Relaxed structures from a DFT study of pyridine adsorbed on fluorinated anatase TiO2(101), with 5.2 terminal F and 5.2 bridging F per nm²

They can include metastable forms and reference structures, such as a clean host or a free molecule. Learned potentials proposed many of the starting structures, and made any amorphous part.

A slab (C5F24H5NO84Ti48), relaxed in r2SCAN+rVV10 with the first 42 atoms held:
167
Lattice="11.3252 0 0 0 10.2475 0 0 0 36" pbc="T T F"
F 3.767 3.546 5.002
F 7.538 3.544 5.002
F 11.314 3.545 5
F 1.879 8.669 5.002
F 5.65 8.667 5.001
F 9.429 8.669 5.001
F 3.764 1.224 6.089
F 7.542 1.224 6.09
F 11.317 1.224 6.089
F 1.877 6.347 6.089
F 5.652 6.347 6.089
F 9.429 6.348 6.089
Ti 3.766 3.128 6.697
Ti 7.542 3.128 6.697
Ti 11.317 3.127 6.695
Ti 1.878 8.25 6.697
Ti 5.652 8.25 6.696
Ti 9.428 8.251 6.696
O 1.878 3.411 6.979
O 5.653 3.412 6.982
O 9.428 3.411 6.98
O 3.765 8.535 6.982
O 7.541 8.535 6.98
O 11.316 8.536 6.98
O 3.765 4.921 7.495
O 7.541 4.921 7.494
O 11.316 4.92 7.494
O 1.878 10.044 7.495
O 5.653 10.044 7.493
O 9.428 10.045 7.494
Ti 3.766 0.142 7.724
Ti 7.541 0.141 7.724
Ti 11.317 0.142 7.724
Ti 1.879 5.265 7.725
Ti 5.654 5.265 7.725
Ti 9.43 5.266 7.725
O 3.767 1.957 8.402
O 7.542 1.957 8.403
O 11.316 1.958 8.403
O 1.879 7.081 8.402
O 5.655 7.081 8.403
O 9.43 7.081 8.403
O 1.876 4.925 9.569
O 5.652 4.926 9.568
O 9.428 4.925 9.567
O 3.768 10.048 9.567
O 7.541 10.049 9.567
O 11.318 10.049 9.567
Ti 3.765 1.677 10.265
Ti 7.54 1.675 10.264
Ti 11.315 1.677 10.265
Ti 1.88 6.8 10.265
Ti 5.657 6.799 10.262
Ti 9.429 6.801 10.265
O 1.877 2.02 10.469
O 5.652 2.019 10.47
O 9.428 2.019 10.468
O 3.768 7.143 10.466
O 7.543 7.144 10.469
O 11.319 7.142 10.469
O 3.763 3.507 11.029
O 7.54 3.509 11.024
O 11.315 3.509 11.024
O 1.88 8.632 11.023
O 5.655 8.633 11.028
O 9.431 8.633 11.025
Ti 1.877 3.855 11.223
Ti 5.653 3.851 11.229
Ti 9.427 3.855 11.22
Ti 3.769 8.977 11.218
Ti 7.543 8.98 11.226
Ti 11.318 8.979 11.22
O 3.761 0.585 11.904
O 7.537 0.59 11.907
O 11.314 0.588 11.907
O 1.888 5.713 11.911
O 5.657 5.717 11.906
O 9.434 5.712 11.906
O 1.866 3.555 13.099
O 5.651 3.563 13.096
O 9.425 3.553 13.092
O 3.765 8.674 13.096
O 7.548 8.683 13.096
O 11.324 8.677 13.094
Ti 3.763 0.284 13.771
Ti 7.535 0.288 13.777
Ti 11.311 0.287 13.775
Ti 1.885 5.409 13.778
Ti 5.662 5.41 13.765
Ti 9.432 5.414 13.775
O 1.873 0.628 13.98
O 5.648 0.63 13.973
O 9.425 0.64 13.972
O 0 5.758 13.978
O 3.773 5.761 13.981
O 7.546 5.758 13.98
O 3.757 2.123 14.509
O 7.535 2.121 14.549
O 1.887 7.244 14.549
O 9.434 7.244 14.541
O 5.657 7.251 14.53
O 11.317 2.118 14.552
Ti 1.878 2.454 14.747
Ti 9.421 2.461 14.742
Ti 3.776 7.586 14.744
Ti 11.323 7.584 14.745
Ti 5.641 2.442 14.772
Ti 7.544 7.587 14.759
O 1.912 4.338 15.439
O 9.452 4.348 15.421
O 5.662 4.354 15.436
O 3.765 9.475 15.433
O 7.526 9.475 15.431
O 11.297 9.468 15.425
O 1.919 2.173 16.618
O 5.584 2.189 16.604
O 9.419 2.198 16.606
O 0 7.318 16.609
O 3.794 7.316 16.621
O 7.527 7.32 16.607
Ti 5.686 3.963 17.228
Ti 1.907 4.03 17.268
Ti 9.444 4.039 17.254
Ti 3.789 9.17 17.264
Ti 7.49 9.201 17.271
Ti 11.288 9.178 17.261
O 0.013 4.361 17.503
O 7.559 4.383 17.467
O 1.87 9.518 17.49
O 5.63 9.493 17.536
O 9.405 9.51 17.503
O 3.806 4.316 17.587
O 7.508 0.782 18.029
O 11.292 0.77 17.997
O 1.91 5.867 17.995
O 9.452 5.877 18.026
O 5.666 5.87 18.052
O 3.778 0.708 18.176
Ti 1.817 1.022 18.299
Ti 9.35 1.045 18.306
Ti 0.013 6.161 18.287
Ti 3.808 6.162 18.296
Ti 7.548 6.166 18.294
Ti 5.582 0.947 18.731
F 5.944 2.84 18.927
F 1.851 2.937 18.915
F 9.418 2.957 18.903
F 3.739 8.068 18.918
F 7.577 8.057 18.892
F 11.317 8.076 18.896
F 1.726 0.616 20.014
F 9.414 0.64 20.014
F 7.557 5.733 19.998
F 0.054 5.763 19.999
F 3.755 5.782 20.027
F 6.178 10.095 19.978
H 4.3 3.552 20.151
N 4.459 1.544 20.62
C 4.022 2.788 20.857
H 4.479 9.827 21.259
C 4.126 0.575 21.486
C 3.246 3.109 21.957
H 2.918 4.132 22.081
C 3.365 0.821 22.613
C 2.91 2.108 22.854
H 3.121 0 23.274
H 2.299 2.325 23.721

A slab (C5F24H5NO84Ti48), relaxed in r2SCAN+rVV10 with the first 42 atoms held:
167
Lattice="11.3252 0 0 0 10.2475 0 0 0 36" pbc="T T F"
F 3.767 3.546 5.002
F 7.538 3.544 5.002
F 11.314 3.545 5
F 1.879 8.669 5.002
F 5.65 8.667 5.001
F 9.429 8.669 5.001
F 3.764 1.224 6.089
F 7.542 1.224 6.09
F 11.317 1.224 6.089
F 1.877 6.347 6.089
F 5.652 6.347 6.089
F 9.429 6.348 6.089
Ti 3.766 3.128 6.697
Ti 7.542 3.128 6.697
Ti 11.317 3.127 6.695
Ti 1.878 8.25 6.697
Ti 5.652 8.25 6.696
Ti 9.428 8.251 6.696
O 1.878 3.411 6.979
O 5.653 3.412 6.982
O 9.428 3.411 6.98
O 3.765 8.535 6.982
O 7.541 8.535 6.98
O 11.316 8.536 6.98
O 3.765 4.921 7.495
O 7.541 4.921 7.494
O 11.316 4.92 7.494
O 1.878 10.044 7.495
O 5.653 10.044 7.493
O 9.428 10.045 7.494
Ti 3.766 0.142 7.724
Ti 7.541 0.141 7.724
Ti 11.317 0.142 7.724
Ti 1.879 5.265 7.725
Ti 5.654 5.265 7.725
Ti 9.43 5.266 7.725
O 3.767 1.957 8.402
O 7.542 1.957 8.403
O 11.316 1.958 8.403
O 1.879 7.081 8.402
O 5.655 7.081 8.403
O 9.43 7.081 8.403
O 1.878 4.925 9.567
O 5.653 4.925 9.568
O 9.429 4.925 9.568
O 3.767 10.049 9.568
O 7.54 10.048 9.567
O 11.316 10.049 9.568
Ti 3.767 1.676 10.264
Ti 7.541 1.676 10.264
Ti 11.316 1.676 10.264
Ti 1.879 6.801 10.265
Ti 5.654 6.799 10.264
Ti 9.429 6.8 10.265
O 1.879 2.019 10.468
O 5.654 2.019 10.469
O 9.429 2.019 10.469
O 3.766 7.143 10.468
O 7.542 7.143 10.467
O 11.317 7.143 10.469
O 3.766 3.509 11.024
O 7.541 3.508 11.025
O 11.316 3.509 11.024
O 1.879 8.633 11.025
O 5.654 8.632 11.026
O 9.429 8.633 11.026
Ti 1.879 3.854 11.22
Ti 5.654 3.854 11.223
Ti 9.429 3.854 11.223
Ti 3.767 8.979 11.222
Ti 7.541 8.978 11.221
Ti 11.316 8.979 11.223
O 3.766 0.589 11.907
O 7.541 0.587 11.906
O 11.317 0.589 11.908
O 1.879 5.712 11.906
O 5.655 5.713 11.907
O 9.428 5.713 11.907
O 1.879 3.554 13.093
O 5.652 3.557 13.095
O 9.431 3.556 13.095
O 3.766 8.679 13.095
O 7.542 8.677 13.096
O 11.317 8.679 13.095
Ti 3.767 0.287 13.775
Ti 7.542 0.285 13.774
Ti 11.316 0.287 13.775
Ti 1.879 5.413 13.773
Ti 5.654 5.41 13.773
Ti 9.429 5.41 13.773
O 1.879 0.636 13.977
O 5.654 0.632 13.977
O 9.429 0.632 13.978
O 3.768 5.758 13.977
O 7.541 5.76 13.977
O 11.315 5.758 13.976
O 3.768 2.121 14.542
O 7.542 2.122 14.524
O 11.315 2.121 14.542
O 1.879 7.245 14.539
O 5.654 7.246 14.541
O 9.428 7.246 14.541
Ti 1.879 2.462 14.743
Ti 5.656 2.456 14.752
Ti 9.427 2.456 14.752
Ti 3.767 7.583 14.75
Ti 7.542 7.585 14.75
Ti 11.316 7.583 14.75
O 1.879 4.349 15.424
O 5.659 4.345 15.431
O 9.423 4.346 15.431
O 3.766 9.469 15.43
O 7.541 9.472 15.433
O 11.317 9.469 15.43
O 1.879 2.197 16.607
O 5.676 2.186 16.608
O 9.407 2.186 16.608
O 3.767 7.314 16.611
O 7.542 7.316 16.615
O 11.316 7.314 16.611
Ti 1.879 4.04 17.256
Ti 5.655 4.03 17.26
Ti 9.428 4.029 17.259
Ti 3.769 9.164 17.263
Ti 7.542 9.156 17.265
Ti 11.314 9.164 17.262
O 7.542 4.346 17.543
O 3.765 4.378 17.495
O 11.318 4.378 17.495
O 1.879 9.487 17.516
O 5.657 9.494 17.516
O 9.426 9.494 17.515
O 3.765 0.759 18.012
O 11.318 0.758 18.012
O 1.879 5.882 18.04
O 5.658 5.875 18.029
O 9.425 5.875 18.029
O 7.542 0.751 18.074
Ti 1.879 1.039 18.31
Ti 5.659 1.034 18.349
Ti 9.425 1.034 18.349
Ti 3.769 6.161 18.319
Ti 7.542 6.156 18.331
Ti 11.314 6.161 18.319
F 1.879 2.948 18.903
F 5.571 2.932 18.9
F 9.513 2.931 18.9
F 3.773 8.064 18.909
F 7.541 8.066 18.91
F 11.31 8.064 18.909
F 1.88 0.635 20.012
F 5.575 0.58 20.03
F 9.51 0.579 20.03
F 3.78 5.729 20.016
F 11.304 5.729 20.017
F 7.542 5.774 20.033
N 7.543 2.83 21.252
H 5.487 2.902 21.351
H 9.599 2.894 21.355
C 6.405 3.307 21.763
C 8.681 3.303 21.765
C 6.352 4.269 22.763
C 8.736 4.263 22.766
H 5.395 4.623 23.125
H 9.694 4.612 23.13
C 7.544 4.763 23.272
H 7.545 5.522 24.045
